Relaxed structures: I4/mmm Pr2O2Te(101) on P-3m1 AgScSe2(10-10)

2 cells of Pr2O2Te(101) on 2 of AgScSe2(10-10), with [010] along [1-210]; the film is strained by −3.0% and −4.7% in the plane and +2.1% along its normal. The learned potential PET-MAD placed the film on the substrate, for up to three pairs of terminations. DFT then relaxed up to 6 Å on each side of the interface, with the rest of the substrate held and the rest of the film rigid, and the same atoms of each slab alone.

The interface (14 Ag, 20 O, 20 Pr, 14 Sc, 28 Se and 10 Te atoms), relaxed in r2SCAN+rVV10:
106
Lattice="3.8851 0 0 0 13.182 0 0 0 56" pbc="T T F"
Se 1.943 1.601 6.823
Se 1.943 8.192 6.823
Sc 3.884 2.928 8.006
Sc 3.884 9.518 8.006
Ag 3.881 6.527 8.064
Ag 3.881 13.118 8.064
Se 1.941 4.685 8.918
Se 1.941 11.276 8.918
Se 0 1.694 10.302
Se 0 8.285 10.302
Ag 1.94 6.482 11.242
Ag 1.94 13.073 11.242
Sc 1.942 3.293 11.303
Sc 1.942 9.883 11.303
Se 0 4.833 12.415
Se 0 11.424 12.415
Se 1.942 1.758 13.537
Se 1.942 8.349 13.537
Ag 0 0 14.658
Sc 0 3.296 14.658
Ag 0 6.591 14.658
Sc 0 9.886 14.658
Se 1.942 4.833 15.78
Se 1.942 11.424 15.78
Se 0 1.758 16.901
Se 0 8.349 16.901
Ag 1.942 0 18.023
Sc 1.942 3.296 18.023
Ag 1.942 6.591 18.023
Sc 1.942 9.886 18.023
Se 0 4.833 19.144
Se 0 11.424 19.144
Se 1.942 1.758 20.266
Se 1.942 8.349 20.266
Ag 0 0 21.387
Sc 0 3.296 21.387
Ag 0 6.591 21.387
Sc 0 9.886 21.387
Se 1.942 4.833 22.509
Se 1.942 11.424 22.509
Se 0 1.758 23.63
Se 0 8.349 23.63
Ag 2 0.072 24.625
Ag 1.883 6.663 24.626
Sc 1.766 3.387 24.798
Sc 2.12 9.978 24.799
Se 3.637 4.918 25.79
Se 0.25 11.508 25.79
Ag 3.328 0.421 27.204
Ag 0.559 7.011 27.209
Se 1.395 2.238 27.285
Se 2.493 8.829 27.287
Sc 3.271 3.814 28.523
Sc 0.617 10.406 28.525
Se 1.371 5.485 29.156
Se 2.518 12.078 29.155
O 3.124 2.676 30.141
O 0.764 9.269 30.144
Pr 1.164 1.383 30.517
Pr 2.723 7.974 30.517
Te 0.874 6.192 32.438
Te 3.013 12.783 32.437
O 1.046 2.479 32.63
O 2.841 9.069 32.63
Pr 2.974 3.637 33.124
Pr 0.913 10.228 33.122
Pr 1.017 0.934 34.709
Pr 2.87 7.526 34.709
O 2.955 2.235 34.951
O 0.932 8.827 34.951
Te 0.973 5.108 36.013
Te 2.915 11.699 36.013
O 0.973 1.476 36.998
O 2.916 8.067 36.998
Pr 2.914 2.688 37.347
Pr 0.972 9.279 37.347
Pr 2.915 6.345 38.652
Pr 0.973 12.936 38.652
O 2.915 0.963 39.006
O 0.972 7.554 39.006
Te 0.973 3.922 39.984
Te 2.915 10.513 39.984
O 0.973 0.29 40.969
O 2.916 6.881 40.969
Pr 2.914 1.501 41.318
Pr 0.972 8.092 41.318
Pr 2.915 5.159 42.623
Pr 0.973 11.75 42.623
O 0.972 6.367 42.977
O 2.915 12.958 42.977
Te 0.973 2.736 43.955
Te 2.915 9.327 43.955
O 2.917 5.676 44.967
O 0.975 12.267 44.967
Pr 2.914 0.311 45.282
Pr 0.971 6.902 45.282
Pr 2.917 3.99 46.668
Pr 0.974 10.581 46.668
O 0.976 5.218 46.983
O 2.918 11.809 46.983
Te 0.975 1.646 48.001
Te 2.917 8.237 48.001
O 2.918 4.781 49.002
O 0.976 11.372 49.002
Pr 0.975 5.85 49.141
Pr 2.918 12.441 49.141

The strained slab of I4/mmm Pr2O2Te(101) alone (20 O, 20 Pr and 10 Te atoms), relaxed in r2SCAN+rVV10:
50
Lattice="3.8851 0 0 0 13.182 0 0 0 32" pbc="T T F"
Pr 0.974 2.004 6.903
O 2.916 3.13 6.941
Pr 2.917 8.595 6.903
O 0.974 9.721 6.942
Te 0.974 6.282 8.088
Te 2.917 12.873 8.088
O 0.974 2.686 9.018
O 2.917 9.277 9.018
Pr 2.916 3.898 9.283
Pr 0.974 10.489 9.283
Pr 0.974 1.032 10.728
Pr 2.916 7.623 10.728
O 2.916 2.269 11.032
O 0.974 8.86 11.032
Te 0.974 5.184 12.029
Te 2.916 11.775 12.029
O 0.974 1.552 13.014
O 2.917 8.143 13.014
Pr 2.916 2.764 13.363
Pr 0.973 9.354 13.363
Pr 2.917 6.421 14.668
Pr 0.974 13.012 14.668
O 2.916 1.039 15.022
O 0.974 7.63 15.022
Te 0.974 3.998 16
Te 2.916 10.589 16
O 0.974 0.366 16.984
O 2.917 6.957 16.984
Pr 2.916 1.577 17.334
Pr 0.973 8.168 17.334
Pr 2.917 5.235 18.639
Pr 0.974 11.826 18.639
O 0.974 6.443 18.993
O 2.916 13.034 18.993
Te 0.974 2.812 19.971
Te 2.916 9.403 19.971
O 2.918 5.752 20.982
O 0.976 12.343 20.982
Pr 2.915 0.387 21.297
Pr 0.973 6.978 21.297
Pr 2.918 4.066 22.684
Pr 0.976 10.657 22.684
O 0.977 5.294 22.998
O 2.92 11.885 22.998
Te 0.976 1.722 24.016
Te 2.918 8.313 24.016
O 2.919 4.857 25.018
O 0.977 11.448 25.018
Pr 0.977 5.926 25.157
Pr 2.919 12.517 25.157
